Relaxed surfaces of SmPdGe (Pnma)

Miller indices refer to the conventional cell with roughly a = 7.2 Å, b = 4.4 Å, c = 7.6 Å. A slab's termination, or an adsorbate's site, needn't be the most stable one. Unless it was free, the lattice is the bulk crystal's, which may come from another functional.

A (101) slab (8 Ge, 8 Pd and 8 Sm atoms), relaxed in r2SCAN:
24
Lattice="4.4261 0 0 0 10.4947 0 0 0 23.7892" pbc="T T F"
Sm 1.107 4.341 7.775
Sm 3.32 9.633 7.84
Ge 3.32 2.292 7.876
Pd 1.107 7.601 8.266
Ge 3.32 6.425 8.385
Pd 1.107 1.35 8.618
Pd 3.32 4.272 9.892
Ge 1.107 9.574 9.87
Ge 1.107 3.268 10.734
Sm 3.32 1.141 10.835
Sm 1.107 6.4 10.843
Pd 3.32 8.545 10.776
Sm 3.32 4.095 12.946
Pd 1.107 1.95 13.013
Sm 1.107 9.354 12.954
Ge 3.32 7.227 13.055
Ge 3.32 0.921 13.919
Pd 1.107 6.222 13.897
Pd 3.32 9.145 15.171
Ge 1.107 4.069 15.404
Pd 3.32 2.893 15.523
Sm 1.107 0.861 15.95
Ge 1.107 8.203 15.914
Sm 3.32 6.154 16.014

A (201) slab (16 Ge, 16 Pd and 16 Sm atoms), relaxed in r2SCAN:
48
Lattice="4.4261 0 0 0 16.8773 0 0 0 28.326" pbc="T T F"
Ge 3.32 14.165 8.198
Pd 1.107 15.267 8.3
Sm 3.32 0.469 8.446
Sm 3.32 8.531 8.607
Pd 3.32 11.693 8.913
Ge 1.107 10.34 9.056
Ge 3.32 3.407 9.439
Pd 1.107 2.222 9.769
Sm 1.107 5.334 9.963
Sm 1.107 13.215 10.238
Ge 1.107 16.624 10.43
Pd 1.107 8.36 10.868
Pd 3.32 15.377 10.862
Ge 3.32 7.109 11.27
Sm 3.32 10.403 11.527
Sm 3.32 1.426 11.911
Pd 3.32 4.609 11.96
Ge 1.107 3.489 12.543
Ge 3.32 13.423 12.562
Pd 1.107 12.261 13.159
Sm 1.107 15.448 13.268
Sm 1.107 6.509 13.409
Ge 1.107 9.664 13.466
Pd 3.32 8.499 14.14
Pd 1.107 1.477 14.186
Ge 3.32 0.313 14.86
Sm 3.32 3.468 14.917
Sm 3.32 11.406 15.058
Pd 3.32 14.592 15.167
Ge 3.32 6.488 15.783
Ge 1.107 13.431 15.765
Pd 1.107 5.367 16.366
Sm 1.107 8.55 16.415
Sm 1.107 16.451 16.799
Ge 1.107 2.868 17.056
Pd 3.32 1.617 17.458
Pd 1.107 11.476 17.464
Ge 3.32 10.23 17.896
Sm 3.32 13.639 18.088
Sm 3.32 4.642 18.363
Pd 3.32 7.755 18.557
Ge 1.107 6.569 18.887
Ge 3.32 16.514 19.27
Pd 1.107 15.161 19.413
Sm 1.107 1.445 19.719
Sm 1.107 9.508 19.88
Pd 3.32 11.586 20.026
Ge 1.107 12.689 20.128

A (210) slab (16 Ge, 16 Pd and 16 Sm atoms), relaxed in r2SCAN:
48
Lattice="7.6311 0 0 0 11.4135 0 0 0 25.7965" pbc="T T F"
Ge 4.582 4.332 7.869
Ge 6.865 10.039 7.869
Sm 5.4 1.41 8.047
Sm 6.047 7.117 8.047
Pd 6.947 4.026 8.69
Pd 4.5 9.733 8.69
Pd 0.552 0.408 9.175
Pd 3.264 6.114 9.175
Sm 2.19 3.162 9.354
Sm 1.625 8.868 9.354
Ge 3.047 0.143 9.611
Ge 0.769 5.849 9.611
Ge 6.981 2.214 10.486
Ge 4.466 7.921 10.486
Sm 5.374 4.913 10.883
Sm 6.073 10.619 10.883
Pd 4.425 1.797 11.022
Pd 7.022 7.504 11.022
Pd 0.623 3.952 11.878
Pd 3.193 9.658 11.878
Sm 1.635 0.876 12.269
Sm 2.18 6.582 12.269
Ge 3.135 3.492 12.457
Ge 0.681 9.198 12.457
Ge 6.95 5.648 13.34
Ge 4.496 11.355 13.34
Sm 5.996 2.557 13.527
Sm 5.451 8.264 13.527
Pd 4.438 5.188 13.918
Pd 7.008 10.895 13.918
Pd 3.206 1.636 14.775
Pd 0.609 7.342 14.775
Sm 1.558 4.227 14.913
Sm 2.257 9.934 14.913
Ge 0.65 1.219 15.31
Ge 3.165 6.926 15.31
Ge 4.585 3.29 16.185
Ge 6.862 8.997 16.185
Sm 5.441 0.271 16.442
Sm 6.006 5.978 16.442
Pd 7.079 3.025 16.621
Pd 4.368 8.732 16.621
Pd 3.131 5.114 17.106
Pd 0.684 10.82 17.106
Sm 2.231 2.023 17.749
Sm 1.584 7.73 17.749
Ge 0.766 4.807 17.928
Ge 3.049 10.514 17.928
